Relaxed structures from a DFT study of one N2 molecule in amorphous silicon oxycarbide with 9% C and no H (modelled as Si42C10O64)

They can include metastable forms, forms that only their symmetry keeps from distorting, and reference structures, such as a clean host or a free molecule. Many lattices were held, and may come from another functional. Learned potentials proposed many of the starting structures, and made any amorphous part.

A cell of the film with one added N2 (10 C, 2 N, 64 O and 42 Si atoms), relaxed in r2SCAN+rVV10:
118
Lattice="12.1767 0.158 0.2167 0.1586 11.6059 -0.4266 0.2166 -0.4225 12.1184" pbc="T T T"
Si 0.799 10.439 -0.287
Si 2.373 4.037 0.132
O 7.143 9.576 0.165
Si 4.472 6.004 0.274
C 4.897 7.832 0.518
C 3.713 2.779 0.559
Si 3.101 8.581 0.642
Si 11.931 4.818 0.838
Si 5.447 3.269 0.928
O 3.47 0.127 1.015
O 10.743 5.883 1.013
O 6.431 1.945 1.063
C 11.385 3.04 1.137
C 1.689 7.427 1.112
Si 9.437 2.863 1.228
O 0.522 10.06 1.262
C 8.328 4.489 1.384
Si 7.714 9.882 1.619
C 1.287 4.518 1.685
Si 3.143 1.521 1.786
O 3.803 5.736 1.824
O 7.621 11.445 1.752
O 3.151 9.623 1.886
Si 9.543 5.64 2.018
Si 0.567 8.616 1.987
O 9.267 9.616 1.965
O 1.579 1.726 2.194
O 11.292 8.098 2.249
Si 2.224 6.036 2.28
Si 5.741 7.736 2.292
Si 7.284 1.392 2.366
Si 0.518 2.952 2.397
O 5.705 3.864 2.448
O 8.927 7.054 2.422
O 8.76 2.067 2.5
O 6.907 8.838 2.543
O 6.388 6.292 2.576
Si 7.001 4.789 2.719
Si 9.809 8.355 2.782
O 5.247 10.84 2.984
O 3.929 1.551 3.204
Si 4.069 9.738 3.193
O 10.2 4.897 3.318
O 4.645 8.227 3.411
N 10.973 0.448 3.518
O 0.951 8.844 3.548
O 6.48 1.505 3.785
O 2.018 6.517 3.855
N 10.733 11.396 3.894
Si 5.077 0.751 4.023
O 12.239 3.117 4.181
O 7.713 4.546 4.17
O 9.769 8.432 4.391
O 3.164 10.308 4.374
Si 9.274 4.611 4.636
Si 1.131 7.678 4.659
O 9.839 3.235 5.283
O 11.891 7.139 5.261
O 9.52 5.931 5.536
Si 10.297 7.366 5.49
Si 3.474 11.396 5.537
O 4.699 0.566 5.602
Si 11.434 3.003 5.593
O 2.148 0.901 5.956
O 1.7 8.43 5.996
O 11.77 1.616 6.379
O 11.798 4.174 6.659
O 9.951 8.021 6.906
O 3.341 10.454 6.863
O 0.806 10.903 6.944
Si 0.885 0.881 6.975
Si 1.899 9.67 7.054
Si 11.146 4.546 8.108
O 1.35 1.826 8.214
O 9.594 4.025 8.245
O 11.293 6.15 8.227
Si 10.326 7.433 8.352
O 1.847 9.048 8.538
O 2.357 4.346 8.806
O 7.049 3.346 9.124
O 11.017 8.706 9.061
Si 1.33 3.117 9.231
O 4.961 4.921 9.167
O 9.02 6.894 9.154
O 3.359 6.968 9.218
Si 8.663 3.27 9.345
O 11.99 3.843 9.288
O 9.142 1.719 9.456
Si 3.435 5.344 9.543
Si 2.311 8.124 9.765
O 4.653 2.46 9.961
Si 5.706 3.72 9.978
O 9.868 10.945 10.084
O 6.876 7.856 10.226
O 1.144 7.163 10.397
Si 10.554 9.503 10.386
O 3.595 0.145 10.577
Si 8.411 7.406 10.557
Si 9.887 0.939 10.664
O 11.471 1.304 10.668
O 8.864 3.987 10.784
Si 3.553 1.728 10.925
C 1.809 2.463 10.921
O 5.28 9.81 10.97
O 9.478 8.518 11.092
C 2.655 9.204 11.275
O 11.874 9.713 11.258
Si 3.886 10.568 11.251
O 0.515 4.935 11.364
C 3.184 5.199 11.369
Si 6.106 8.528 11.491
Si 0.366 1.464 11.641
Si 1.579 6.155 11.6
O 8.229 6.283 11.716
C 6.061 4.255 11.792
Si 7.907 4.692 11.908
O 0.958 0.016 12.111
O 9.281 1.485 12.07

A cell of the film with one added N2 (10 C, 2 N, 64 O and 42 Si atoms), relaxed in r2SCAN+rVV10:
118
Lattice="12.1767 0.158 0.2167 0.1586 11.6059 -0.4266 0.2166 -0.4225 12.1184" pbc="T T T"
Si 0.867 10.416 -0.263
O 0.809 0.414 0.005
Si 2.432 4.008 0.15
O 7.229 9.491 0.189
Si 4.53 5.975 0.296
C 4.956 7.8 0.541
C 3.774 2.752 0.577
Si 3.162 8.552 0.665
Si 5.506 3.246 0.949
Si 11.99 4.789 0.859
O 3.533 0.097 1.036
O 10.805 5.855 1.043
O 6.502 1.934 1.077
C 1.744 7.405 1.133
Si 9.502 2.828 1.246
C 11.449 3.008 1.152
O 0.584 10.052 1.29
C 8.391 4.458 1.412
Si 7.77 9.847 1.644
C 1.345 4.49 1.706
O 7.635 11.412 1.717
Si 3.208 1.491 1.803
O 3.861 5.71 1.847
O 3.212 9.594 1.909
Si 9.602 5.618 2.047
Si 0.625 8.603 2.009
O 9.32 9.621 2.029
O 1.644 1.697 2.213
Si 2.281 6.011 2.301
Si 5.798 7.704 2.316
O 11.348 8.087 2.259
Si 7.349 1.357 2.373
Si 0.581 2.921 2.414
O 8.993 7.038 2.447
O 8.836 2.01 2.512
O 5.76 3.837 2.473
O 6.449 6.262 2.6
O 6.961 8.809 2.574
Si 7.059 4.758 2.744
Si 9.873 8.342 2.811
O 5.309 10.801 3.014
O 4.002 1.515 3.216
Si 4.127 9.704 3.218
O 10.256 4.873 3.348
O 4.699 8.192 3.435
O 1.002 8.823 3.573
O 6.551 1.465 3.797
O 2.077 6.501 3.873
Si 5.146 0.715 4.039
O 12.262 3.045 4.182
O 7.767 4.519 4.196
O 9.845 8.417 4.421
O 3.224 10.279 4.397
Si 9.328 4.586 4.664
Si 1.189 7.656 4.681
N 3.195 3.883 4.974
O 9.881 3.206 5.311
O 11.953 7.111 5.287
Si 10.359 7.34 5.517
O 4.758 0.544 5.618
Si 11.474 2.947 5.604
O 9.577 5.908 5.561
Si 3.535 11.371 5.556
N 3.989 4.004 5.743
O 2.206 0.874 5.973
O 1.766 8.402 6.018
O 11.814 1.554 6.38
O 11.858 4.114 6.672
O 10.012 7.996 6.933
O 3.405 10.431 6.884
Si 0.936 0.846 6.986
O 0.868 10.87 6.965
Si 1.965 9.642 7.076
Si 11.207 4.507 8.118
O 1.396 1.802 8.219
O 11.355 6.113 8.223
O 9.654 3.991 8.264
Si 10.394 7.397 8.373
O 1.916 9.022 8.561
O 2.42 4.317 8.822
O 7.11 3.317 9.147
O 11.094 8.666 9.083
Si 1.39 3.088 9.244
O 5.023 4.895 9.192
O 3.42 6.939 9.237
O 9.093 6.859 9.182
O 12.051 3.82 9.306
Si 8.724 3.238 9.367
O 9.201 1.685 9.473
Si 3.496 5.316 9.563
Si 2.375 8.096 9.787
O 4.715 2.434 9.98
Si 5.768 3.693 9.999
O 9.941 10.911 10.099
O 6.941 7.818 10.243
O 1.206 7.136 10.416
Si 10.628 9.469 10.404
O 3.669 0.114 10.6
Si 8.479 7.375 10.582
Si 9.951 0.906 10.679
O 11.535 1.275 10.68
O 8.925 3.951 10.808
Si 3.617 1.698 10.943
C 1.872 2.433 10.934
O 5.359 9.783 11.01
O 9.553 8.484 11.111
C 2.723 9.176 11.297
O 11.945 9.683 11.279
Si 3.959 10.537 11.275
O 0.572 4.908 11.385
C 3.241 5.172 11.39
Si 6.174 8.485 11.514
Si 1.636 6.129 11.622
Si 0.429 1.437 11.653
O 8.298 6.25 11.739
C 6.122 4.23 11.814
Si 7.97 4.66 11.932
O 9.346 1.454 12.084

A cell of the film with one added N2 (10 C, 2 N, 64 O and 42 Si atoms), relaxed in r2SCAN+rVV10:
118
Lattice="12.1767 0.158 0.2167 0.1586 11.6059 -0.4266 0.2166 -0.4225 12.1184" pbc="T T T"
Si 0.778 10.484 -0.272
O 0.718 0.483 -0.004
Si 2.342 4.078 0.138
O 7.149 9.542 0.187
Si 4.441 6.046 0.285
C 4.867 7.87 0.534
C 3.683 2.823 0.569
Si 3.074 8.62 0.655
Si 11.899 4.859 0.848
Si 5.416 3.319 0.939
O 3.441 0.17 1.033
O 10.714 5.925 1.029
O 6.412 2.009 1.066
C 11.357 3.078 1.141
C 1.656 7.473 1.123
Si 9.41 2.897 1.235
O 0.497 10.12 1.281
C 8.3 4.53 1.401
Si 7.683 9.919 1.64
C 1.255 4.559 1.695
O 7.537 11.483 1.692
Si 3.116 1.566 1.797
O 3.77 5.775 1.832
O 3.119 9.662 1.899
Si 9.511 5.69 2.034
Si 0.538 8.67 1.998
O 9.232 9.696 2.024
O 1.55 1.767 2.201
O 11.26 8.158 2.244
Si 2.193 6.078 2.288
Si 5.711 7.78 2.311
Si 7.258 1.426 2.361
Si 0.487 2.991 2.4
O 8.904 7.112 2.431
O 8.746 2.079 2.501
O 5.669 3.912 2.462
O 6.362 6.337 2.592
O 6.871 8.887 2.576
Si 6.968 4.831 2.733
Si 9.786 8.413 2.799
O 5.211 10.881 2.996
O 3.902 1.599 3.215
Si 4.034 9.778 3.207
O 10.167 4.947 3.335
O 4.609 8.267 3.426
O 0.917 8.881 3.563
O 6.457 1.538 3.783
O 1.994 6.556 3.865
Si 5.05 0.793 4.029
O 12.179 3.122 4.174
O 7.678 4.59 4.185
O 9.763 8.479 4.41
O 3.13 10.353 4.386
Si 9.24 4.654 4.65
Si 1.107 7.714 4.671
N 8.879 11.504 4.974
O 9.792 3.27 5.292
O 11.87 7.169 5.277
Si 10.277 7.402 5.506
O 4.671 0.611 5.61
Si 11.385 3.015 5.593
O 9.491 5.972 5.554
Si 3.287 -0.164 5.973
O 2.119 0.945 5.967
O 1.68 8.465 6.007
O 11.725 1.62 6.364
N 8.853 -0.065 6.504
O 11.762 4.18 6.664
O 9.929 8.066 6.919
O 3.316 10.498 6.873
O 0.778 10.935 6.947
Si 0.846 0.913 6.974
Si 1.876 9.708 7.063
Si 11.114 4.576 8.11
O 1.298 1.866 8.212
O 11.263 6.181 8.215
O 9.561 4.06 8.254
Si 10.304 7.468 8.362
O 1.827 9.092 8.549
O 2.328 4.383 8.812
O 7.019 3.386 9.136
O 11.006 8.736 9.071
Si 1.297 3.155 9.234
O 4.93 4.961 9.177
O 8.999 6.935 9.166
O 3.329 7.007 9.226
O 11.959 3.888 9.298
Si 8.633 3.306 9.357
O 9.111 1.755 9.463
Si 3.404 5.384 9.551
Si 2.286 8.166 9.776
O 4.626 2.501 9.971
Si 5.676 3.762 9.989
O 9.852 10.98 10.089
O 6.849 7.891 10.233
O 1.117 7.208 10.407
Si 10.541 9.538 10.393
O 3.582 0.183 10.595
Si 8.388 7.448 10.57
Si 9.861 0.975 10.668
O 11.445 1.344 10.67
O 8.834 4.019 10.798
Si 3.528 1.767 10.936
C 1.782 2.502 10.923
O 5.277 9.858 11.017
O 9.467 8.553 11.099
C 2.637 9.245 11.287
O 11.857 9.751 11.269
Si 3.872 10.608 11.273
O 0.484 4.978 11.375
C 3.153 5.241 11.378
Si 6.088 8.554 11.509
Si 0.339 1.505 11.643
Si 1.548 6.199 11.611
O 8.209 6.319 11.723
C 6.031 4.302 11.803
Si 7.88 4.731 11.92
O 9.256 1.524 12.073

A cell of the film with one added N2 (10 C, 2 N, 64 O and 42 Si atoms), relaxed in r2SCAN+rVV10:
118
Lattice="11.4653 -0.0098 0.0348 -0.0104 11.7536 -0.1837 0.0364 -0.1831 11.8966" pbc="T T T"
Si 0.856 6.271 -0.058
Si 11.253 8.875 -0.091
O 1.063 7.88 -0.015
Si 8.116 8.592 0.119
O 3.344 0.615 0.286
Si 2.535 3.956 0.334
Si 5.297 9.465 0.255
O 0.154 10.336 0.427
O 9.246 5.419 0.533
Si 5.561 3.94 0.597
O 1.111 3.337 0.83
Si 8.701 3.952 0.956
C 9.778 8.252 0.958
O 3.905 9.229 1.102
C 6.901 9.497 1.215
Si 9.973 6.467 1.542
C 3.881 3.926 1.596
C 7.862 1.149 1.678
C 0.26 5.883 1.676
C 7.014 4.074 1.783
Si 3.123 0.203 1.85
O 4.107 6.779 1.938
Si 0.35 10.884 1.923
O 11.155 0.592 2.044
Si 0.151 3.961 2.006
Si 7.476 11.165 2.011
C 9.924 3.238 2.129
O 1.938 10.963 2.124
O 9.063 10.804 2.209
O 4.535 11.411 2.206
Si 9.773 1.368 2.377
Si 3.738 8.289 2.416
O 6.782 6.856 2.485
Si 9.62 9.304 2.521
O 2.823 1.546 2.651
Si 6.947 2.468 2.739
Si 6.853 8.45 2.733
Si 3.882 5.397 2.753
O 2.141 8.115 2.867
Si 3.89 2.683 3.033
O 9.341 6.208 3.033
O 11.127 9.772 2.997
Si 6.722 5.366 3.132
Si 1.22 6.725 3.127
O 5.413 2.116 3.186
O 8.371 8.716 3.425
O 0.821 3.556 3.452
C 5.225 8.952 3.543
O 6.711 11.281 3.486
O 5.207 5.014 3.594
Si 5.15 10.784 3.561
Si 9.414 3.144 3.948
C 2.479 5.681 3.977
O 9.86 1.557 4.053
O 7.789 2.906 4.079
O 0.032 6.784 4.278
O 3.243 3.159 4.475
Si 10.071 6.013 4.484
Si 1.875 4.058 4.576
O 7.411 5.434 4.605
O 10.013 4.39 4.805
O 4.162 11.223 4.775
O 4.59 6.972 5.129
N 0.905 0.367 5.161
Si 5.481 8.277 5.24
Si 3.078 6.601 5.463
O 9.325 6.741 5.705
O 6.947 7.79 5.711
Si 7.744 6.389 5.863
O 2.154 7.906 5.88
O 1.13 4.114 6.033
N 0.787 0.947 6.102
Si 4.139 10.651 6.297
O 4.97 9.268 6.391
O 3.379 5.765 6.833
O 2.679 10.296 6.902
O 7.497 5.602 7.237
Si 1.985 8.851 7.222
O 5.024 -0.037 7.271
Si 0.894 4.457 7.608
O 0.465 9.175 7.687
O 1.253 6.003 8.043
O 10.833 4.543 8.202
Si 2.826 6.364 8.243
O 1.909 3.492 8.446
O 2.834 7.988 8.367
O 10.296 7.301 8.508
O 9.485 10.049 8.608
Si 5.798 0.05 8.659
O 6.627 1.433 8.686
Si 10.662 8.875 8.716
O 4.574 3.068 8.848
Si 7.461 5.347 8.83
O 6.871 10.625 8.774
Si 10.428 5.816 9.207
O 7.011 3.871 9.254
Si 3.226 3.772 9.361
O 3.459 5.411 9.38
O 6.365 6.393 9.412
Si 6.001 2.667 9.534
O 8.886 5.514 9.559
Si 8.26 10.523 9.632
O 4.559 0.205 9.718
O 11.092 8.963 10.252
O 11.356 5.794 10.581
O 8.299 0.159 10.747
O 8.252 9.27 10.652
O 3.016 3.1 10.826
Si 6.079 6.591 10.992
O 5.235 7.98 11.147
Si 4.761 0.468 11.307
C 5.908 2.057 11.373
O 5.435 10.767 11.5
O 8.627 2.756 11.555
O 5.541 5.144 11.569
Si 7.722 1.39 11.726
O 7.49 6.966 11.696
O 2.3 5.321 11.752

A cell of the film with one added N2 (10 C, 2 N, 64 O and 42 Si atoms), relaxed in r2SCAN+rVV10:
118
Lattice="11.4653 -0.0098 0.0348 -0.0104 11.7536 -0.1837 0.0364 -0.1831 11.8966" pbc="T T T"
Si 0.856 6.266 -0.058
Si 11.257 8.872 -0.097
O 1.065 7.874 -0.024
Si 8.116 8.597 0.117
O 3.339 0.615 0.293
Si 2.537 3.955 0.34
Si 5.296 9.465 0.256
O 0.181 10.328 0.417
O 9.245 5.42 0.533
Si 5.562 3.94 0.603
O 1.112 3.336 0.832
Si 8.702 3.953 0.96
C 9.781 8.255 0.955
O 3.903 9.23 1.104
C 6.901 9.498 1.215
Si 9.973 6.469 1.54
C 3.884 3.927 1.601
C 7.864 1.15 1.677
C 0.259 5.883 1.676
C 7.016 4.073 1.79
Si 3.124 0.207 1.858
O 4.108 6.779 1.941
Si 0.351 10.885 1.91
O 11.153 0.589 2.014
Si 0.151 3.961 2.008
Si 7.478 11.166 2.009
C 9.926 3.238 2.132
O 1.935 10.976 2.147
O 9.064 10.805 2.203
O 4.537 11.412 2.206
Si 9.778 1.371 2.367
Si 3.739 8.289 2.418
O 6.782 6.857 2.488
Si 9.621 9.307 2.519
O 2.83 1.551 2.658
Si 6.954 2.467 2.746
Si 6.854 8.452 2.734
Si 3.882 5.398 2.757
O 2.142 8.115 2.867
Si 3.898 2.686 3.04
O 9.338 6.215 3.03
O 11.128 9.781 2.991
Si 6.723 5.366 3.134
Si 1.219 6.725 3.127
O 5.42 2.117 3.194
O 8.373 8.72 3.425
O 0.826 3.553 3.45
C 5.227 8.954 3.544
O 6.714 11.283 3.486
O 5.207 5.016 3.598
Si 5.154 10.786 3.561
O 9.885 1.545 4.043
Si 9.427 3.132 3.961
C 2.476 5.679 3.979
O 7.801 2.891 4.086
O 0.029 6.792 4.274
O 3.249 3.164 4.481
Si 10.07 6.017 4.479
Si 1.876 4.053 4.578
O 7.413 5.429 4.607
O 10.024 4.396 4.796
O 4.163 11.227 4.771
O 4.583 6.976 5.125
Si 5.477 8.278 5.242
Si 3.073 6.601 5.463
O 9.323 6.742 5.703
O 6.941 7.786 5.715
Si 7.744 6.387 5.865
O 2.145 7.902 5.877
O 1.13 4.099 6.037
Si 4.125 10.651 6.291
O 4.959 9.269 6.39
O 3.38 5.769 6.836
N 9.413 2.128 6.943
O 2.658 10.299 6.882
O 7.501 5.6 7.24
Si 1.972 8.854 7.213
O 5.001 -0.039 7.277
Si 0.894 4.463 7.608
O 0.452 9.17 7.682
N 9.507 1.44 7.811
O 1.25 6.01 8.034
O 10.834 4.546 8.203
Si 2.821 6.374 8.242
O 2.826 7.997 8.361
O 1.903 3.499 8.454
O 10.286 7.296 8.512
O 9.472 10.04 8.602
Si 5.781 0.048 8.662
O 6.604 1.433 8.683
Si 10.651 8.872 8.713
Si 7.461 5.342 8.832
O 6.862 10.629 8.772
O 4.569 3.083 8.85
O 7.014 3.862 9.249
Si 10.424 5.813 9.211
Si 3.221 3.782 9.367
O 3.449 5.422 9.384
O 6.364 6.386 9.415
Si 5.993 2.67 9.536
O 8.884 5.504 9.564
Si 8.253 10.528 9.627
O 4.546 0.206 9.725
O 11.084 8.963 10.248
O 11.357 5.787 10.581
O 8.291 0.164 10.743
O 8.246 9.277 10.652
O 3.017 3.103 10.83
Si 6.081 6.59 10.994
O 5.235 7.979 11.149
Si 4.756 0.468 11.313
C 5.904 2.059 11.376
O 5.432 10.768 11.501
O 8.625 2.76 11.556
O 5.545 5.144 11.574
Si 7.72 1.392 11.725
O 7.494 6.969 11.694
O 2.302 5.319 11.758

A cell of the film with one added N2 (10 C, 2 N, 64 O and 42 Si atoms), relaxed in r2SCAN+rVV10:
118
Lattice="11.4653 -0.0098 0.0348 -0.0104 11.7536 -0.1837 0.0364 -0.1831 11.8966" pbc="T T T"
Si 0.856 6.264 -0.06
Si 11.255 8.867 -0.093
O 1.065 7.872 -0.016
Si 8.116 8.587 0.123
O 3.339 0.61 0.283
Si 2.537 3.953 0.334
Si 5.295 9.463 0.254
O 0.169 10.33 0.414
O 9.246 5.418 0.53
Si 5.562 3.937 0.598
O 1.113 3.333 0.828
Si 8.701 3.951 0.955
C 9.78 8.251 0.96
O 3.902 9.226 1.101
C 6.9 9.494 1.215
Si 9.973 6.464 1.541
C 3.884 3.925 1.596
C 7.865 1.147 1.677
C 0.259 5.879 1.675
Si 3.119 0.204 1.849
C 7.015 4.071 1.785
O 4.106 6.776 1.938
Si 0.347 10.88 1.91
O 11.15 0.586 2.024
Si 0.153 3.959 2.004
Si 7.475 11.162 2.006
C 9.926 3.237 2.126
O 1.932 10.972 2.136
O 9.06 10.801 2.218
O 4.529 11.409 2.202
Si 9.776 1.37 2.373
Si 3.736 8.286 2.415
O 6.777 6.852 2.485
Si 9.62 9.302 2.526
O 2.826 1.55 2.647
Si 6.952 2.465 2.741
Si 6.849 8.447 2.732
Si 3.881 5.395 2.754
O 2.14 8.112 2.865
Si 3.895 2.682 3.033
O 9.338 6.204 3.031
O 11.131 9.771 2.988
Si 6.721 5.363 3.133
Si 1.219 6.722 3.126
O 5.418 2.114 3.188
O 0.823 3.555 3.449
O 8.368 8.707 3.423
C 5.221 8.95 3.542
O 6.703 11.282 3.476
O 5.206 5.011 3.595
Si 5.145 10.783 3.557
Si 9.424 3.142 3.947
O 9.883 1.558 4.05
C 2.477 5.677 3.978
O 7.799 2.897 4.08
O 0.029 6.786 4.274
O 3.247 3.158 4.474
Si 10.069 6.015 4.482
Si 1.876 4.051 4.576
O 7.409 5.433 4.607
O 10.016 4.392 4.804
O 4.159 11.225 4.771
O 4.59 6.97 5.131
Si 5.477 8.278 5.241
Si 3.076 6.599 5.461
N 9.171 10.745 5.6
O 9.323 6.744 5.702
O 6.945 7.793 5.711
Si 7.742 6.391 5.863
O 2.15 7.903 5.875
O 1.13 4.096 6.035
N 8.296 11.285 6.022
Si 4.13 10.653 6.293
O 4.963 9.27 6.389
O 3.375 5.762 6.832
O 2.666 10.298 6.89
O 7.499 5.606 7.238
Si 1.978 8.852 7.215
O 5.012 -0.038 7.273
Si 0.893 4.455 7.606
O 0.458 9.168 7.685
O 1.249 6.001 8.037
O 10.832 4.538 8.2
Si 2.821 6.365 8.24
O 1.906 3.49 8.449
O 2.828 7.989 8.36
O 10.289 7.292 8.506
O 9.481 10.041 8.618
Si 5.797 0.046 8.656
O 6.625 1.428 8.685
Si 10.657 8.866 8.716
O 4.572 3.067 8.846
Si 7.461 5.344 8.829
O 6.864 10.618 8.783
O 7.008 3.867 9.248
Si 10.426 5.808 9.206
Si 3.225 3.772 9.361
O 3.455 5.412 9.378
O 6.366 6.39 9.414
Si 6 2.663 9.531
O 8.885 5.504 9.561
Si 8.254 10.519 9.638
O 4.559 0.204 9.718
O 11.09 8.947 10.251
O 11.357 5.787 10.579
O 8.298 0.157 10.748
O 8.248 9.265 10.657
O 3.019 3.098 10.826
Si 6.08 6.587 10.993
O 5.235 7.976 11.148
Si 4.759 0.465 11.306
C 5.907 2.055 11.374
O 5.434 10.765 11.5
O 8.626 2.756 11.554
O 5.542 5.141 11.569
Si 7.721 1.389 11.726
O 7.49 6.961 11.699
O 2.301 5.317 11.752

A cell of the film with one added N2 (10 C, 2 N, 64 O and 42 Si atoms), relaxed in r2SCAN+rVV10:
118
Lattice="11.4653 -0.0098 0.0348 -0.0104 11.7536 -0.1837 0.0364 -0.1831 11.8966" pbc="T T T"
Si 0.852 6.263 -0.064
Si 11.255 8.872 -0.096
O 1.06 7.871 -0.032
Si 8.112 8.593 0.117
O 3.331 0.605 0.287
Si 2.536 3.956 0.335
Si 5.292 9.465 0.254
O 0.184 10.323 0.429
O 9.242 5.42 0.529
Si 5.559 3.939 0.598
O 1.113 3.335 0.83
Si 8.698 3.952 0.952
C 9.778 8.254 0.955
O 3.898 9.231 1.101
C 6.898 9.497 1.213
Si 9.97 6.466 1.538
C 3.882 3.928 1.596
C 7.863 1.149 1.674
C 0.257 5.881 1.671
C 7.013 4.074 1.784
Si 3.121 0.203 1.856
O 4.104 6.781 1.938
Si 0.351 10.88 1.923
O 11.154 0.584 2.027
Si 0.15 3.96 2.002
Si 7.475 11.165 2.007
C 9.924 3.236 2.121
O 9.061 10.802 2.202
O 1.935 10.973 2.157
O 4.535 11.413 2.203
Si 9.777 1.367 2.367
Si 3.734 8.29 2.415
O 6.779 6.856 2.484
Si 9.617 9.304 2.52
O 2.827 1.552 2.647
Si 6.95 2.467 2.739
Si 6.849 8.451 2.731
Si 3.879 5.399 2.753
O 2.136 8.114 2.863
Si 3.895 2.686 3.034
O 9.336 6.208 3.028
O 11.123 9.774 2.998
Si 6.72 5.366 3.13
Si 1.216 6.723 3.124
O 5.417 2.117 3.188
O 0.82 3.556 3.447
O 8.368 8.717 3.423
C 5.222 8.954 3.541
O 6.711 11.281 3.483
O 5.204 5.016 3.594
Si 5.15 10.786 3.559
Si 9.422 3.138 3.943
O 9.879 1.555 4.045
C 2.473 5.679 3.976
O 7.798 2.898 4.077
O 0.026 6.785 4.272
O 3.245 3.162 4.474
Si 10.066 6.013 4.479
Si 1.873 4.054 4.574
O 7.408 5.431 4.603
O 10.014 4.39 4.798
O 4.16 11.228 4.77
O 4.58 6.976 5.125
Si 5.474 8.28 5.239
Si 3.069 6.602 5.461
O 9.319 6.739 5.703
O 6.939 7.787 5.71
Si 7.738 6.387 5.862
O 2.142 7.905 5.876
O 1.127 4.098 6.033
Si 4.126 10.654 6.291
O 4.96 9.271 6.387
O 3.373 5.767 6.831
O 2.662 10.3 6.885
O 7.492 5.601 7.236
Si 1.973 8.855 7.215
O 5.008 -0.035 7.271
Si 0.888 4.458 7.604
O 0.453 9.172 7.684
O 1.245 6.004 8.034
O 10.826 4.542 8.195
Si 2.817 6.368 8.239
O 1.897 3.492 8.45
O 2.823 7.992 8.36
O 10.288 7.301 8.517
O 9.473 10.05 8.605
Si 5.785 0.049 8.658
O 6.614 1.43 8.685
Si 10.652 8.877 8.716
O 4.565 3.071 8.846
Si 7.454 5.344 8.828
O 6.858 10.622 8.77
Si 10.421 5.811 9.205
O 7.002 3.868 9.252
Si 3.217 3.773 9.36
O 3.447 5.413 9.377
O 6.361 6.391 9.412
Si 5.992 2.666 9.533
O 8.88 5.506 9.557
Si 8.246 10.523 9.628
O 4.547 0.205 9.719
N 0.818 0.54 10.039
O 11.082 8.977 10.252
N 11.472 1.03 10.648
O 11.353 5.781 10.576
O 8.243 9.269 10.649
O 8.285 0.158 10.742
O 3.01 3.098 10.825
Si 6.077 6.59 10.991
O 5.231 7.978 11.148
Si 4.75 0.465 11.307
C 5.899 2.056 11.374
O 8.614 2.761 11.55
O 5.429 10.767 11.498
O 5.54 5.144 11.569
Si 7.716 1.39 11.722
O 7.489 6.966 11.695
O 2.299 5.319 11.752

A cell of the film with one added N2 (10 C, 2 N, 64 O and 42 Si atoms), relaxed in r2SCAN+rVV10:
118
Lattice="11.4653 -0.0098 0.0348 -0.0104 11.7536 -0.1837 0.0364 -0.1831 11.8966" pbc="T T T"
Si 0.83 6.254 -0.056
Si 11.227 8.86 -0.09
O 1.035 7.862 -0.021
Si 8.089 8.579 0.133
O 3.309 0.588 0.301
Si 2.507 3.947 0.342
Si 5.273 9.453 0.267
O 0.15 10.315 0.427
O 9.224 5.408 0.531
Si 5.534 3.931 0.604
O 1.084 3.326 0.835
Si 8.676 3.942 0.954
C 9.754 8.241 0.966
O 3.879 9.218 1.111
C 6.876 9.483 1.229
Si 9.948 6.455 1.544
C 3.855 3.919 1.599
C 7.842 1.134 1.679
C 0.233 5.871 1.678
C 6.991 4.067 1.783
Si 3.092 0.185 1.867
O 4.085 6.769 1.949
Si 0.322 10.868 1.922
O 11.127 0.574 2.031
Si 0.123 3.951 2.006
Si 7.451 11.153 2.019
C 9.9 3.226 2.124
O 9.037 10.791 2.218
O 1.905 10.955 2.159
O 4.503 11.397 2.224
Si 9.752 1.357 2.376
Si 3.714 8.278 2.426
O 6.755 6.846 2.498
Si 9.593 9.292 2.531
O 2.793 1.538 2.649
Si 6.928 2.457 2.729
Si 6.827 8.44 2.747
Si 3.857 5.386 2.76
O 2.116 8.102 2.871
Si 3.864 2.672 3.024
O 9.311 6.193 3.032
O 11.101 9.763 3.002
Si 6.701 5.354 3.139
Si 1.194 6.711 3.129
O 5.389 2.105 3.162
O 8.347 8.704 3.437
O 0.788 3.543 3.452
O 6.685 11.274 3.493
O 5.184 4.996 3.595
C 5.199 8.942 3.556
Si 5.126 10.775 3.578
Si 9.403 3.132 3.944
C 2.449 5.663 3.98
O 9.856 1.548 4.052
O 7.778 2.894 4.063
O 11.469 6.766 4.309
O 3.214 3.145 4.466
Si 10.043 6.005 4.482
Si 1.844 4.039 4.576
O 7.386 5.421 4.616
O 9.988 4.383 4.805
O 4.139 11.214 4.792
O 4.556 6.953 5.125
Si 5.444 8.259 5.251
Si 3.044 6.584 5.466
O 9.299 6.742 5.699
O 6.911 7.776 5.724
Si 7.721 6.382 5.872
O 2.115 7.885 5.879
N 5.816 2.468 6.047
O 1.102 4.08 6.037
N 5.591 3.537 6.254
Si 4.091 10.627 6.308
O 4.915 9.239 6.401
O 3.342 5.753 6.838
O 2.62 10.279 6.892
Si 1.937 8.832 7.219
O 4.966 -0.077 7.308
O 7.508 5.605 7.255
Si 0.86 4.438 7.609
O 0.416 9.143 7.686
O 1.214 5.984 8.039
O 10.799 4.52 8.203
Si 2.785 6.35 8.245
O 2.788 7.973 8.367
O 1.873 3.473 8.451
O 10.248 7.273 8.524
O 9.44 10.023 8.611
Si 5.752 0.02 8.686
O 6.582 1.402 8.713
Si 10.617 8.849 8.721
Si 7.437 5.327 8.841
O 6.828 10.597 8.796
O 4.531 3.04 8.879
O 6.968 3.849 9.241
Si 10.394 5.787 9.217
Si 3.185 3.756 9.373
O 3.418 5.395 9.383
O 6.344 6.378 9.421
Si 5.965 2.646 9.553
O 8.858 5.471 9.584
Si 8.224 10.504 9.641
O 4.516 0.184 9.745
O 11.053 8.947 10.255
O 11.334 5.767 10.583
O 8.27 0.146 10.748
O 8.224 9.257 10.668
O 2.972 3.083 10.836
Si 6.054 6.58 10.999
O 5.212 7.971 11.154
Si 4.729 0.453 11.329
C 5.878 2.044 11.39
O 5.417 10.76 11.522
O 8.597 2.744 11.554
O 5.513 5.133 11.573
Si 7.696 1.375 11.73
O 7.464 6.952 11.709
O 2.277 5.312 11.761
